Relaxed point defects in Cd4OS3 (Pmn21)

Each is one defect in a periodic cell, named by the atoms that it adds and removes. Nearby atoms may have rearranged, and its site needn't be the most stable one. Unless it was free, the lattice is the bulk crystal's, which may come from another functional.

P in place of one S atom (Cd48O12PS35, atomic moments summing to 0.6 μB), relaxed in r2SCAN:
96
Lattice="8.0312 6.9588 -6.5066 -8.0312 6.9588 -6.5066 0 13.9175 6.5066" pbc="T T T"
Cd -0.011 12.676 -10.207
Cd 0.001 19.59 -10.075
S -2.008 11.651 -9.033
S 1.997 11.66 -9.035
P 0.004 14.953 -9.023
S 0 21.918 -9.047
Cd -4.006 8.188 -6.839
Cd 4.01 8.192 -6.838
Cd -4.012 15.145 -6.828
Cd 4.013 15.145 -6.829
Cd 0.001 7.833 -6.511
Cd -6.194 11.665 -6.483
Cd -1.827 11.692 -6.48
Cd 1.823 11.696 -6.482
Cd 6.192 11.665 -6.482
Cd -0.002 14.825 -6.5
Cd -1.837 18.614 -6.499
Cd 1.835 18.613 -6.499
Cd 0.001 21.747 -6.506
O -0.004 26.599 -5.88
S -6.043 9.234 -5.787
S 6.046 9.234 -5.783
S -1.974 9.253 -5.784
S 1.975 9.257 -5.787
O -0.003 12.723 -5.767
S -4.017 12.825 -5.79
S 4.016 12.825 -5.79
O -0.001 19.653 -5.801
S -1.975 23.168 -5.776
S 1.975 23.168 -5.773
S -2.003 16.208 -5.733
S 2.001 16.206 -5.734
Cd -0.003 5.696 -3.581
Cd -0.001 12.684 -3.562
Cd 0.001 19.622 -3.591
Cd -4.008 6.058 -3.256
Cd 4.002 6.056 -3.256
Cd -4.002 19.991 -3.267
Cd 3.996 19.999 -3.267
Cd -5.828 9.079 -3.232
Cd 5.834 9.076 -3.229
Cd -2.145 9.189 -3.239
Cd 2.153 9.19 -3.242
Cd -4.034 13.004 -3.247
Cd 4.034 13.003 -3.247
Cd -5.857 16.124 -3.245
Cd -2.192 16.14 -3.209
Cd 2.196 16.141 -3.211
Cd 5.858 16.125 -3.245
Cd -2.166 23.121 -3.235
Cd 2.167 23.132 -3.232
S -5.983 18.565 -2.557
S 5.978 18.567 -2.562
S -2.039 4.646 -2.518
S 2.034 4.643 -2.52
S 0.004 8.008 -2.538
O -3.955 8.141 -2.53
O 3.96 8.139 -2.53
S -5.997 11.544 -2.534
S 6 11.542 -2.534
S -2.036 11.617 -2.517
S 2.037 11.616 -2.518
S 0.002 15.001 -2.527
O -4.03 15.095 -2.525
O 4.031 15.094 -2.526
S -2.033 18.583 -2.515
S 2.034 18.582 -2.515
S 0.001 21.944 -2.549
O -4.001 22.082 -2.544
O 4 22.09 -2.543
Cd -4.021 15.144 -0.318
Cd 4.02 15.142 -0.319
Cd 0.002 0.885 -0.018
Cd 0.001 7.817 0.004
Cd -1.841 11.669 0.025
Cd 1.837 11.669 0.023
Cd 0 14.786 0.003
Cd -6.174 18.626 -0.028
Cd -1.838 18.633 0.017
Cd 1.835 18.633 0.017
Cd 6.168 18.626 -0.034
O -0.001 5.73 0.727
S -1.972 9.236 0.728
S 1.973 9.237 0.728
O -0.002 12.697 0.718
S -4.024 12.827 0.704
S 4.021 12.825 0.703
S -1.981 16.201 0.727
S 1.981 16.201 0.726
O -0.002 19.662 0.717
S -4.018 19.789 0.71
S 4.014 19.791 0.71
Cd -0.002 12.666 2.926
Cd -2.18 16.138 3.266
Cd 2.183 16.136 3.265
S 0 14.985 3.949

Cu in place of one Cd atom (Cd23CuO6S18, charge +1, atomic moments summing to 1.6 μB), loosely relaxed in r2SCAN:
48
Lattice="0 6.9588 -6.5066 8.0312 0 -6.5066 -8.0312 -6.9588 -6.5066" pbc="T T T"
Cd 0.028 -1.247 -16.576
Cd 2.129 2.263 -16.23
S -2.019 -2.281 -15.497
S 0.003 1.061 -15.492
Cd -4.019 1.23 -13.337
Cd 4.017 1.239 -13.328
Cd 0.001 -6.081 -12.996
Cd 6.19 4.721 -12.974
Cd -1.824 -2.241 -12.931
Cd 1.82 -2.242 -12.938
Cd 0.009 0.843 -12.95
S -1.988 -4.678 -12.254
S -4.02 -1.085 -12.292
S -1.972 2.3 -12.31
S 1.979 2.306 -12.305
O 0.005 -1.22 -12.11
Cu -0.005 -1.196 -10.128
Cd -5.853 -4.725 -9.753
Cd -3.994 -0.854 -9.76
Cd 3.985 -0.902 -9.78
Cd -2.178 2.195 -9.774
Cd 2.188 2.201 -9.765
Cd 4.022 6.079 -9.757
Cd -2.132 -4.698 -9.716
Cd 5.858 2.242 -9.736
S 1.8 -2.153 -9.111
S -1.819 -2.149 -9.113
S 0 0.858 -9.127
O -3.992 -5.726 -9.047
S -5.943 -2.287 -8.991
O -4.043 1.245 -9.042
O 4.015 1.182 -9.049
S -2.085 4.613 -9.023
S 2.007 4.63 -9.045
Cd 4.015 1.234 -6.829
Cd -1.824 -2.23 -6.518
Cd 1.81 -2.218 -6.513
Cd -0.002 0.868 -6.522
Cd 1.83 4.721 -6.497
S -6.045 -4.676 -5.753
O -0.01 -1.207 -5.776
S -4.007 -1.096 -5.816
S 3.994 -1.098 -5.807
S -1.967 2.28 -5.785
S 1.968 2.282 -5.797
O -0.001 5.744 -5.771
Cd -0.033 -1.236 -3.566
S 0.002 1.073 -2.524

Cu in place of one Cd atom (Cd23CuO6S18, charge +3), loosely relaxed in r2SCAN:
48
Lattice="0 6.9588 -6.5066 8.0312 0 -6.5066 -8.0312 -6.9588 -6.5066" pbc="T T T"
Cd -0.065 -1.3 -16.528
Cd 2.139 2.22 -15.762
S -0.037 1.04 -15.59
S -2.106 -2.318 -15.523
Cd -3.732 1.03 -13.482
Cu 1.093 -1.859 -13.413
Cd 4.048 1.236 -13.263
Cd -0.4 -6.42 -13.127
Cd -2.104 -2.228 -12.994
Cd -0.108 0.972 -13.009
Cd 6.154 4.481 -12.93
O -0.251 -1.153 -12.366
S -1.944 -4.66 -12.324
S 1.971 2.228 -12.337
S -4.237 -1.022 -12.195
S -2.081 2.32 -12.197
Cd -0.063 -1.242 -10.165
Cd 3.967 6.012 -9.879
Cd -2.199 -4.745 -9.83
Cd 2.166 2.19 -9.764
Cd -5.846 -4.786 -9.675
Cd -3.974 -0.859 -9.693
Cd 5.845 2.194 -9.655
Cd -2.152 2.229 -9.643
Cd 4.01 -0.939 -9.523
O -4.003 -5.815 -9.084
S -2.062 -2.344 -9.076
S 1.955 -2.301 -9.1
S 0.003 1.031 -9.055
S 2.039 4.616 -9.052
O -4.014 1.192 -8.959
O 3.987 1.176 -9.015
S -1.996 4.656 -8.981
S -5.969 -2.312 -8.781
Cd 3.964 1.286 -6.799
Cd -1.588 -2.325 -6.608
Cd 1.754 4.649 -6.562
Cd 1.921 -2.256 -6.509
Cd 0.106 0.822 -6.534
S -5.058 -2.79 -6.403
S 4.076 -1.094 -5.885
S -3.889 -1.264 -5.759
O 0.1 -1.251 -5.781
S -1.94 2.077 -5.682
S 1.977 2.303 -5.666
O -0.059 5.599 -5.704
Cd 0.027 -1.267 -3.584
S 0.03 1.056 -2.484

Cu in place of one Cd atom (Cd23CuO6S18, charge +2, atomic moments summing to 0.8 μB), relaxed in r2SCAN:
48
Lattice="0 6.9588 -6.5066 8.0312 0 -6.5066 -8.0312 -6.9588 -6.5066" pbc="T T T"
Cd -0.022 -1.303 -16.586
Cd 2.009 1.626 -16.347
S -2.1 -2.287 -15.594
S -0.138 0.985 -15.399
Cd -3.99 1.195 -13.356
Cd 4.031 1.205 -13.34
Cd -1.878 -2.289 -13.079
Cd 0.013 -6.091 -13.026
Cd 1.838 -2.274 -13.013
Cd 6.161 4.737 -12.937
Cd 0.052 0.813 -12.845
S 1.998 2.35 -12.376
S -1.94 -4.678 -12.268
S -3.996 -1.096 -12.298
S -1.941 2.277 -12.29
O 0.001 -1.3 -12.239
Cu -0.281 -1.675 -10.425
Cd -2.647 2.432 -9.947
Cd -2.203 -4.723 -9.759
Cd -3.885 -1.017 -9.778
Cd 4.006 -0.752 -9.848
Cd 5.984 2.251 -9.791
Cd 2.394 2.353 -9.846
Cd 3.946 6.096 -9.816
Cd -5.826 -4.711 -9.733
S 1.448 -1.225 -9.05
O 4.138 1.271 -9.076
O -4.007 -5.756 -9.039
S -5.962 -2.268 -9.026
S -1.839 -2.292 -9.024
O -4.076 1.107 -9.049
S -2.21 4.668 -8.987
S 1.97 4.674 -9.03
S 0.598 0.661 -8.903
Cd 4.051 1.285 -6.869
Cd -1.822 -2.229 -6.471
Cd 1.832 4.734 -6.479
Cd 1.768 -2.163 -6.425
Cd 0.079 0.905 -6.325
S 3.96 -1.059 -5.863
S -1.96 2.274 -5.851
S -4.03 -1.12 -5.825
O -0.014 5.746 -5.779
S -6.01 -4.682 -5.72
O -0.048 -1.197 -5.7
S 2.059 2.332 -5.745
Cd -0.108 -1.276 -3.496
S 0.052 1.06 -2.535

Cu in place of one Cd atom (Cd47CuO12S36, charge -1), relaxed in r2SCAN:
96
Lattice="8.0312 6.9588 -6.5066 -8.0312 6.9588 -6.5066 0 13.9175 6.5066" pbc="T T T"
Cd 0.001 12.691 -10.078
Cu 0.002 19.66 -10.087
S -0.001 21.767 -9.143
S -2.034 11.615 -9.028
S 2.036 11.614 -9.026
S 0 15.003 -9.044
Cd -4.013 8.193 -6.826
Cd 4.015 8.194 -6.828
Cd -4.008 15.163 -6.823
Cd 4.012 15.163 -6.821
Cd -1.817 18.652 -6.606
Cd 1.81 18.651 -6.606
Cd -0.001 21.732 -6.613
Cd 0.001 7.832 -6.493
Cd -1.84 11.683 -6.48
Cd 1.844 11.686 -6.477
Cd 0.001 14.8 -6.504
Cd -6.228 11.701 -6.387
Cd 6.227 11.702 -6.382
S -6.043 9.241 -5.765
S -1.976 9.246 -5.76
S 1.977 9.247 -5.761
S 6.043 9.241 -5.765
O 0 12.708 -5.777
S -4.005 12.845 -5.787
S 4.007 12.848 -5.781
S -1.97 16.236 -5.784
S 1.971 16.235 -5.783
O -0.003 19.668 -5.804
S -1.961 23.156 -5.783
S 1.961 23.154 -5.785
O 0.001 26.623 -5.786
Cd -0.001 12.681 -3.563
Cd -0.002 19.624 -3.61
Cd -0.001 5.724 -3.538
Cd -4.014 19.978 -3.259
Cd 4.012 19.981 -3.262
Cd -4.009 6.086 -3.228
Cd 4.01 6.088 -3.229
Cd -2.166 9.191 -3.208
Cd 2.171 9.194 -3.21
Cd -5.858 9.272 -3.2
Cd 5.861 9.276 -3.2
Cd -4.105 13.007 -3.232
Cd 4.102 13.013 -3.225
Cd -5.916 16.091 -3.215
Cd -2.2 16.142 -3.248
Cd 2.199 16.148 -3.246
Cd 5.917 16.095 -3.213
Cd -2.172 23.098 -3.241
Cd 2.173 23.099 -3.244
S -6.177 11.711 -2.634
S 6.175 11.715 -2.633
S -2.033 4.678 -2.46
S 2.035 4.678 -2.463
S 0.002 8.038 -2.487
O -4.025 8.183 -2.528
O 4.027 8.185 -2.529
S -2.057 11.639 -2.527
S 2.057 11.64 -2.525
S 0 15.01 -2.538
O -4.028 15.118 -2.532
O 4.026 15.124 -2.529
S -5.993 18.558 -2.524
S -2.028 18.576 -2.512
S 2.028 18.581 -2.51
S 5.992 18.562 -2.522
S 0 21.935 -2.529
O -4.014 22.074 -2.534
O 4.014 22.076 -2.536
Cd -4.021 15.144 -0.326
Cd 4.02 15.152 -0.322
Cd 0.001 0.889 0.015
Cd -1.841 11.683 0.014
Cd 1.84 11.685 0.016
Cd -0.001 14.806 0.005
Cd -6.191 18.634 0.018
Cd -1.836 18.635 0.027
Cd 1.834 18.639 0.029
Cd 6.19 18.636 0.02
Cd 0.002 7.81 0.091
S -1.983 9.26 0.738
S 1.986 9.262 0.736
O -0.002 12.714 0.722
S -4.035 12.824 0.702
S 4.032 12.829 0.704
O -0.002 19.662 0.749
S -4.012 19.79 0.731
S 4.011 19.793 0.731
O 0.001 5.758 0.826
S -1.989 16.203 0.751
S 1.984 16.207 0.752
Cd 0 12.665 2.936
Cd -2.177 16.175 3.299
Cd 2.179 16.174 3.3
S 0.001 14.99 3.971

Cu in place of one Cd atom (Cd47CuO12S36, atomic moments summing to 0.8 μB), relaxed in r2SCAN:
96
Lattice="8.0312 6.9588 -6.5066 -8.0312 6.9588 -6.5066 0 13.9175 6.5066" pbc="T T T"
Cd 0.004 12.704 -10.073
Cu 0.046 19.734 -10.135
S 0.033 21.733 -9.081
S -2.034 11.625 -9.032
S 2.039 11.624 -9.03
S -0.001 15.027 -9.037
Cd -4.007 8.2 -6.825
Cd 4.007 8.194 -6.828
Cd -4.006 15.168 -6.824
Cd 4.016 15.173 -6.821
Cd -1.824 18.665 -6.596
Cd 1.816 18.672 -6.558
Cd 0.001 7.836 -6.499
Cd -1.835 11.683 -6.489
Cd 1.831 11.682 -6.486
Cd 0.001 14.805 -6.495
Cd 0.004 21.742 -6.512
Cd -6.209 11.697 -6.419
Cd 6.195 11.692 -6.398
S 6.038 9.244 -5.761
S -6.04 9.254 -5.757
S -1.972 9.253 -5.759
S 1.974 9.252 -5.759
O -0.004 12.715 -5.774
S -4.003 12.852 -5.794
S 3.994 12.858 -5.789
S -1.972 16.249 -5.793
S 1.975 16.252 -5.797
O -0.008 19.666 -5.783
S -1.971 23.163 -5.789
S 1.981 23.159 -5.788
O 0.004 26.636 -5.78
Cd -0.006 5.718 -3.55
Cd -0.001 12.678 -3.562
Cd -0.005 19.628 -3.581
Cd -4.037 13.038 -3.252
Cd -4.022 19.979 -3.254
Cd 4.031 19.974 -3.252
Cd -4.022 6.117 -3.224
Cd 4.018 6.107 -3.23
Cd -2.165 9.188 -3.217
Cd 2.171 9.192 -3.215
Cd -5.888 9.297 -3.209
Cd 5.869 9.295 -3.208
Cd 4.061 13.015 -3.239
Cd -5.857 16.099 -3.229
Cd 5.889 16.08 -3.223
Cd -2.17 16.163 -3.249
Cd 2.196 16.164 -3.248
Cd -2.175 23.105 -3.238
Cd 2.183 23.104 -3.241
S -6.16 11.798 -2.614
S 6.174 11.763 -2.635
S -2.043 4.697 -2.459
S 2.038 4.69 -2.469
S 0 8.031 -2.485
O -4.052 8.229 -2.53
O 4.042 8.21 -2.53
S -2.054 11.63 -2.509
S 2.05 11.63 -2.513
S 0.011 15.006 -2.543
O -3.995 15.13 -2.528
O 4.018 15.119 -2.53
S -6.003 18.539 -2.517
S 6.017 18.527 -2.52
S -2.037 18.587 -2.501
S 2.039 18.588 -2.508
S 0.003 21.952 -2.535
O -4.017 22.076 -2.533
O 4.023 22.071 -2.536
Cd -3.997 15.149 -0.318
Cd 4.008 15.151 -0.318
Cd 0.002 0.897 0.02
Cd -1.831 11.681 0.031
Cd 1.839 11.685 0.026
Cd 0.003 14.811 0.004
Cd -6.188 18.646 0.03
Cd -1.84 18.643 0.035
Cd 1.836 18.643 0.032
Cd 6.194 18.65 0.03
Cd 0.007 7.794 0.066
S -1.966 9.243 0.749
S 1.977 9.247 0.743
O 0.002 12.719 0.727
S -4.023 12.826 0.709
S 4.028 12.828 0.709
O -0.002 19.668 0.744
S -4.016 19.805 0.737
S 4.016 19.797 0.732
S -1.977 16.212 0.762
S 1.984 16.214 0.757
O -0.004 5.727 0.878
Cd 0.006 12.679 2.94
Cd -2.175 16.184 3.306
Cd 2.179 16.178 3.3
S 0.002 14.994 3.982

N in place of one O atom (Cd24NO5S18, charge +1, atomic moments summing to 1.5 μB), loosely relaxed in r2SCAN:
48
Lattice="0 6.9588 -6.5066 8.0312 0 -6.5066 -8.0312 -6.9588 -6.5066" pbc="T T T"
Cd -0.004 -1.245 -16.594
Cd 2.201 2.258 -16.247
S -2.049 -2.291 -15.553
S 0.01 1.087 -15.585
Cd -4.003 1.236 -13.341
Cd 4.023 1.215 -13.345
Cd 0.033 0.847 -13.06
Cd 0.002 -6.074 -12.999
Cd -1.833 -2.238 -13.018
Cd 1.825 -2.213 -13.044
Cd 6.191 4.712 -12.988
S -1.996 -4.662 -12.284
N -0.008 -1.234 -12.278
S -4.018 -1.08 -12.316
S -1.947 2.248 -12.276
S 1.988 2.27 -12.285
Cd -0.009 -1.219 -10.107
Cd -3.994 -0.875 -9.773
Cd 4.003 -0.893 -9.755
Cd 4.009 6.089 -9.761
Cd -5.852 -4.728 -9.737
Cd -2.177 -4.7 -9.735
Cd -2.152 2.23 -9.722
Cd 2.175 2.226 -9.735
Cd 5.855 2.228 -9.736
S -5.981 -2.284 -9.063
O -4.007 -5.742 -9.039
S -2.026 -2.28 -8.993
S 2.01 -2.279 -9.002
S 0.009 1.07 -9.01
O -4.008 1.211 -9.049
O 4.011 1.199 -9.046
S -2.048 4.662 -9.026
S 2.037 4.66 -9.033
Cd 3.996 1.232 -6.844
Cd -1.827 -2.252 -6.456
Cd 1.828 -2.233 -6.466
Cd 0.001 0.872 -6.472
Cd 1.824 4.717 -6.495
S -6.04 -4.641 -5.785
O -0.001 -1.217 -5.754
S -4.023 -1.101 -5.789
S 4.017 -1.078 -5.793
S -1.99 2.279 -5.769
S 1.986 2.293 -5.769
O -0.004 5.752 -5.793
Cd -0.004 -1.228 -3.541
S 0.003 1.089 -2.523

N in place of one O atom (Cd24NO5S18, charge +3), loosely relaxed in r2SCAN:
48
Lattice="0 6.9588 -6.5066 8.0312 0 -6.5066 -8.0312 -6.9588 -6.5066" pbc="T T T"
Cd 0.008 -1.262 -16.68
Cd 2.15 2.203 -16.367
S 0.028 1.034 -15.62
S -1.974 -2.312 -15.509
Cd 4.112 1.671 -13.632
Cd 1.429 -2.587 -13.353
Cd -3.999 1.261 -13.426
Cd 0.065 -6.225 -13.153
Cd -0.05 0.771 -13.167
Cd -2.428 -2.548 -13.094
Cd 6.271 4.559 -13.146
S -1.919 2.229 -12.379
S -4.111 -1 -12.271
S -1.814 -4.737 -12.242
N 1.034 -0.867 -12.053
S 2.17 1.935 -11.998
S 2.546 -0.174 -11.915
Cd 0.115 -1.229 -10.045
Cd -2.086 2.238 -9.863
Cd -5.828 -4.805 -9.847
Cd -2.149 -4.743 -9.739
Cd -4 -0.864 -9.737
Cd 5.81 2.211 -9.685
Cd 4.068 6.057 -9.676
Cd 3.776 -0.848 -9.51
Cd 2.176 2.313 -9.363
S -5.959 -2.343 -9.187
O -3.992 1.253 -9.187
O -3.987 -5.747 -9.092
S -1.996 -2.269 -9.142
S -0.012 1.08 -8.992
S 1.99 4.77 -9.036
O 4.017 1.219 -8.881
S 1.971 -2.471 -8.774
Cd -1.265 -2.539 -6.812
Cd 4.148 1.154 -6.674
Cd -0.018 0.85 -6.476
Cd 1.827 4.67 -6.487
Cd 2.033 -1.933 -6.334
S 2.027 2.218 -5.869
O -0.031 5.658 -5.856
S -6.041 -4.749 -5.846
O 0.074 -1.26 -5.745
S 4.239 -1.168 -5.69
S -2.01 2.179 -5.72
Cd -0.112 -1.234 -3.528
S -2.208 -2.293 -2.661
S -0.004 1.104 -2.618

N in place of one O atom (Cd24NO5S18, atomic moments summing to 0.7 μB), loosely relaxed in r2SCAN:
48
Lattice="0 6.9588 -6.5066 8.0312 0 -6.5066 -8.0312 -6.9588 -6.5066" pbc="T T T"
Cd -0.015 -1.25 -16.584
Cd 2.204 2.261 -16.259
S -2.059 -2.3 -15.552
S 0.013 1.091 -15.593
Cd -4.001 1.242 -13.334
Cd 4.033 1.216 -13.342
Cd 0.08 0.839 -13.065
Cd 0.006 -6.065 -12.99
Cd -1.838 -2.233 -12.993
Cd 1.826 -2.163 -13.045
Cd 6.183 4.717 -12.984
S -2.006 -4.674 -12.293
N -0.034 -1.24 -12.284
S -4.05 -1.078 -12.322
S -1.926 2.224 -12.279
S 2.007 2.282 -12.282
Cd -0.001 -1.205 -10.114
Cd -3.989 -0.877 -9.782
Cd 4 -0.896 -9.761
Cd 4.005 6.083 -9.757
Cd -5.848 -4.728 -9.732
Cd -2.179 -4.699 -9.75
Cd -2.146 2.226 -9.729
Cd 2.174 2.232 -9.738
Cd 5.85 2.227 -9.736
S -5.982 -2.28 -9.068
O -4.006 1.212 -9.05
O -4.007 -5.745 -9.035
S -2.03 -2.285 -8.999
S 2.011 -2.28 -9.004
S 0.011 1.078 -8.997
O 4.008 1.196 -9.047
S -2.053 4.659 -9.022
S 2.029 4.662 -9.024
Cd 3.994 1.228 -6.84
Cd -1.818 -2.273 -6.469
Cd 1.834 -2.234 -6.47
Cd 0 0.864 -6.463
Cd 1.809 4.711 -6.486
S -6.041 -4.61 -5.797
O -0.001 -1.226 -5.751
S -3.993 -1.106 -5.793
S 4.008 -1.082 -5.789
S -1.982 2.285 -5.768
S 1.979 2.284 -5.763
O -0.015 5.757 -5.786
Cd -0.009 -1.237 -3.541
S 0.003 1.084 -2.521

N in place of one O atom (Cd24NO5S18, charge +2, atomic moments summing to 0.7 μB), loosely relaxed in r2SCAN:
48
Lattice="0 6.9588 -6.5066 8.0312 0 -6.5066 -8.0312 -6.9588 -6.5066" pbc="T T T"
Cd -0.014 -1.231 -16.652
Cd 2.144 2.226 -16.275
S -2.009 -2.344 -15.57
S 0.007 1.031 -15.547
Cd 1.472 -2.677 -13.386
Cd -4.007 1.251 -13.403
Cd 3.829 1.458 -13.418
Cd -2.455 -2.504 -13.152
Cd -0.007 -6.208 -13.12
Cd 6.198 4.57 -13.087
Cd 0.165 0.906 -13.045
S -1.939 2.176 -12.327
S -1.871 -4.685 -12.242
S -4.133 -1.004 -12.231
S 1.934 2.498 -12.152
N 1.199 -0.875 -12.045
S 2.852 -0.668 -11.997
Cd 0.191 -1.222 -10.037
Cd -5.832 -4.816 -9.864
Cd -2.169 2.226 -9.771
Cd 5.82 2.174 -9.797
Cd -2.148 -4.725 -9.719
Cd -3.959 -0.863 -9.687
Cd 4.048 6.076 -9.735
Cd 3.873 -0.918 -9.551
Cd 2.182 2.272 -9.624
S -5.964 -2.339 -9.209
O -3.995 -5.738 -9.074
S -1.944 -2.261 -9.095
S -0.01 1.094 -9.054
O -4.031 1.225 -9.064
O 4.011 1.204 -8.992
S 2.04 4.73 -9.001
S 2.007 -2.422 -8.787
Cd 4.086 1.254 -6.794
Cd -1.22 -2.588 -6.728
Cd -0.024 0.858 -6.543
Cd 1.787 4.691 -6.483
Cd 2.042 -2.052 -6.275
S 1.985 2.249 -5.865
S -6.071 -4.793 -5.781
S -2.073 2.146 -5.82
O -0.066 5.673 -5.828
O 0.063 -1.191 -5.748
S 4.225 -1.015 -5.746
Cd -0.023 -1.232 -3.539
S -2.104 -2.293 -2.624
S -0.003 1.112 -2.589

N in place of one O atom (Cd48NO11S36, charge -1), relaxed in r2SCAN:
96
Lattice="8.0312 6.9588 -6.5066 -8.0312 6.9588 -6.5066 0 13.9175 6.5066" pbc="T T T"
Cd 0.003 19.632 -10.176
Cd 0.004 12.696 -10.103
S 0.003 15.007 -9.058
S -2.026 11.628 -9.047
S 2.033 11.629 -9.046
S 0.004 21.932 -9.017
Cd -4.01 8.186 -6.846
Cd 4.016 8.186 -6.846
Cd -4.031 15.142 -6.836
Cd 4.04 15.142 -6.836
Cd 0.003 7.828 -6.493
Cd -1.833 11.68 -6.504
Cd 1.839 11.681 -6.504
Cd 0.003 14.798 -6.521
Cd -1.835 18.633 -6.483
Cd 1.839 18.633 -6.484
Cd 0.003 21.754 -6.5
S -6.023 9.236 -5.798
S -1.98 9.247 -5.791
S 1.986 9.248 -5.791
S 6.03 9.236 -5.799
O 0.003 12.708 -5.801
S -4.001 12.813 -5.828
S 4.008 12.812 -5.828
S -1.983 16.2 -5.785
S 1.99 16.199 -5.787
O 0.002 19.665 -5.775
S -1.977 23.169 -5.776
S 1.983 23.17 -5.777
O 0.002 26.629 -5.805
Cd 0.003 12.668 -3.591
Cd 0.003 19.627 -3.572
Cd 0.004 5.714 -3.549
Cd -4.015 6.083 -3.266
Cd 4.022 6.083 -3.266
Cd -5.848 9.219 -3.257
Cd 5.855 9.22 -3.258
Cd -4.046 13.021 -3.294
Cd 4.053 13.021 -3.294
Cd -5.876 16.126 -3.273
Cd 2.192 16.137 -3.25
Cd 5.884 16.125 -3.273
Cd -4.015 19.979 -3.254
Cd 4.019 19.979 -3.255
Cd -2.176 9.196 -3.244
Cd 2.184 9.198 -3.245
Cd -2.185 16.137 -3.248
Cd -2.174 23.109 -3.237
Cd 2.183 23.11 -3.239
S -2.057 4.645 -2.556
S 2.064 4.647 -2.554
S 0.004 8.057 -2.571
S 0.003 14.992 -2.556
O -4.027 15.115 -2.557
O 4.034 15.115 -2.557
O -4.017 8.171 -2.545
O 4.024 8.171 -2.546
S -6.009 11.631 -2.492
S -2.044 11.634 -2.54
S 2.05 11.636 -2.54
S 6.015 11.631 -2.492
S -5.995 18.566 -2.535
S -2.032 18.57 -2.519
S 2.038 18.569 -2.519
S 6 18.566 -2.536
S 0.004 21.946 -2.537
O -4.009 22.072 -2.55
O 4.016 22.072 -2.55
Cd -4.029 15.148 -0.351
Cd 4.034 15.148 -0.352
Cd 0.004 0.902 0.002
Cd -1.761 4.745 0.007
Cd 1.768 4.745 0.009
Cd 0.005 7.767 -0.004
Cd -1.843 11.689 0
Cd 1.847 11.688 0
Cd 0.003 14.79 -0.019
Cd -6.195 18.64 0.003
Cd -1.831 18.628 0.028
Cd 1.836 18.628 0.028
Cd 6.2 18.64 0.003
N 0.003 5.747 0.698
S -1.961 9.274 0.7
S 1.97 9.273 0.699
O 0.002 12.708 0.706
S -4.018 12.843 0.713
S 4.022 12.843 0.713
S -1.983 16.188 0.71
S 1.988 16.188 0.71
O 0.003 19.656 0.728
S -4.012 19.785 0.697
S 4.017 19.786 0.697
Cd 0.003 12.668 2.916
Cd -2.175 16.14 3.253
Cd 2.183 16.141 3.253
S 0.004 14.987 3.956

Si in place of one S atom (Cd24O6S17Si, charge -2), loosely relaxed in r2SCAN:
48
Lattice="0 6.9588 -6.5066 8.0312 0 -6.5066 -8.0312 -6.9588 -6.5066" pbc="T T T"
Cd 0.007 -1.104 -16.643
Cd 2.116 2.22 -16.235
S -2.007 -2.375 -15.573
Si -0.008 1.112 -15.58
Cd -3.935 1.288 -13.377
Cd 3.942 1.269 -13.353
Cd 1.801 -2.21 -13.077
Cd 0.028 0.752 -13.136
Cd -1.819 -2.207 -13.04
Cd 6.189 4.694 -13.004
Cd 0.018 -6.067 -12.842
S -2.021 -4.626 -12.327
S -4.005 -1.048 -12.326
O 0.001 -1.287 -12.191
S -1.928 2.295 -12.231
S 1.962 2.291 -12.2
Cd -0.02 -1.294 -10.008
Cd 4.013 -0.863 -9.805
Cd -4.132 -0.793 -9.781
Cd 4.131 6.095 -9.751
Cd -5.884 -4.773 -9.724
Cd -2.112 -4.705 -9.697
Cd -2.142 2.241 -9.731
Cd 5.882 2.185 -9.725
Cd 2.208 2.251 -9.705
O -4.044 -5.752 -9.071
S -6.009 -2.356 -9.096
S -2.152 -2.18 -9.027
S 2.081 -2.225 -8.996
S 0.034 1.083 -9.029
O 4.024 1.196 -9.03
O -3.975 1.269 -9.034
S -2.041 4.686 -9.042
S 2.084 4.696 -9.047
Cd 4.02 1.216 -6.824
Cd -1.857 -2.266 -6.502
Cd 1.83 -2.273 -6.475
Cd -0.013 0.858 -6.51
Cd 1.875 4.714 -6.505
O 0.01 5.677 -5.886
S -5.974 -4.622 -5.845
O -0.01 -1.225 -5.773
S -4.036 -1.068 -5.822
S 4.016 -1.102 -5.789
S -2.002 2.256 -5.775
S 1.972 2.265 -5.782
Cd 0.019 -1.243 -3.56
S -0.009 1.037 -2.459

Si in place of one S atom (Cd24O6S17Si), loosely relaxed in r2SCAN:
48
Lattice="0 6.9588 -6.5066 8.0312 0 -6.5066 -8.0312 -6.9588 -6.5066" pbc="T T T"
Cd 0.088 -1.547 -17.292
O 0.46 0.671 -16.451
Cd 2.252 2.136 -16.545
S -1.938 -2.212 -15.733
O -2.113 0.897 -15.517
Si -0.561 0.622 -15.203
Cd -3.981 1.199 -13.718
Cd 3.954 1.225 -13.358
Cd 1.755 -2.272 -13.163
Cd -1.8 -2.206 -13.162
Cd 6.254 4.813 -12.981
Cd -0.025 -6.327 -12.924
Cd -0.026 0.859 -12.743
S -1.979 -4.655 -12.459
S -4 -1.058 -12.415
O -0.004 -1.319 -12.222
S -2.129 2.263 -12.229
S 1.962 2.312 -12.25
Cd -2.943 -4.374 -10.152
Cd -0.014 -1.387 -10.036
Cd -4.123 -0.9 -9.84
Cd 3.947 -0.943 -9.793
Cd 5.839 2.247 -9.759
Cd 4.037 6.336 -9.77
Cd -2.203 2.21 -9.691
Cd 2.155 2.239 -9.719
Cd -5.741 -5.002 -9.595
S -6.104 -2.393 -9.223
S -0.006 1 -9.077
O -4.067 1.16 -9.061
O 3.994 1.166 -9.103
S 2.093 4.699 -9.085
S 2.018 -2.48 -9.042
S -2.138 -2.284 -9.025
S -2.053 4.66 -9.015
Cd 3.941 1.247 -6.899
Cd 1.836 4.723 -6.568
Cd -1.908 -2.292 -6.453
Cd 1.812 -2.23 -6.496
Cd -0.036 0.886 -6.516
S -6.06 -4.743 -6.016
O -0.052 -1.226 -5.818
S -4.113 -1.111 -5.839
S 3.997 -1.05 -5.819
S -2.027 2.324 -5.828
S 1.942 2.307 -5.754
Cd -0.011 -1.249 -3.595
S -0.059 1.04 -2.508
